Tetragonal Au4Ge from first principles

This crystal was modelled from Ag4Sn (I4/m; itself a constructed crystal) by replacing Ag by Au, then replacing Sn by Ge.

Method
Structure relaxed by r2SCAN in our DFT code. Relaxed separately: the hybrid HSE06 (our DFT code), PBEsol (our DFT code) and the hybrid HISS+SOC (our DFT code).

Computing times, on virtual CPUs of a shared AMD EPYC server
Method | k-points | One run
r2SCAN (our DFT code) | 9×9×9 | 42 s on 1 CPU
r2SCAN (VASP) | 9×9×9 | not given
PBEsol (our DFT code) | 9×9×9 | 26 s on 1 CPU
r2SCAN+SOC (our DFT code) | 9×9×9 | 50 s on 2 CPUs
HSE06 (our DFT code) | 7×7×7 | 36 s on 4 CPUs
HISS+SOC (our DFT code) | 7×7×7 | 3.2 min on 16 CPUs
One run is the wall time to compute the 5-atom cell from scratch, at fixed geometry with those k-points, plus any analysis of its bands, orbitals and charges, which differs between methods.

HSE06 tends to make a metal's bands too wide and its moments too large, so a GGA is often nearer to measurement. HISS+SOC tends to make a metal's bands too wide and its moments too large, so a GGA is often nearer to measurement. HISS is a doubly range-separated hybrid on PBE, with exact exchange only at middle range. The density of states is a broadened average over interpolated bands, and can be 20% or more from the value at the Fermi level itself.

Structure
The crystal is tetragonal (I4/m). Its primitive cell in extended XYZ format, in Å:
5
Lattice="3.2393 -3.2393 -2.1016 -3.2393 3.2393 -2.1016 3.2393 3.2393 2.1016" pbc="T T T"
Au 2.548 1.283 0
Au 0.691 1.957 -2.102
Au 1.283 3.931 0
Au 1.957 -0.691 -2.102
Ge 0 0 0

Properties
Formation energy (eV/atom): r2SCAN gives 0.106, HSE06 gives 0.075, PBEsol gives 0.024
Volume per atom (Å³): r2SCAN gives 17.64, HSE06 gives 17.66, PBEsol gives 17.15, HISS+SOC gives 17.37
Bulk modulus (GPa): HSE06 gives 128, PBEsol gives 148
Density of states at E_F (states/eV per atom): r2SCAN gives 0.33, HSE06 gives 0.28, PBEsol gives 0.32, HISS+SOC gives 0.24
Shear modulus (GPa): HSE06 gives 20, PBEsol gives 22
Debye temperature from elasticity (K): HSE06 gives 143, PBEsol gives 150
Highest phonon at Γ (cm⁻¹): HSE06 gives 124, PBEsol gives 129

It has no band gap in r2SCAN. It has none in HSE06 or HISS+SOC either.

Stability
At 0 K, PBEsol finds no imaginary vibration at the zone centre. In r2SCAN it is unstable against its elements.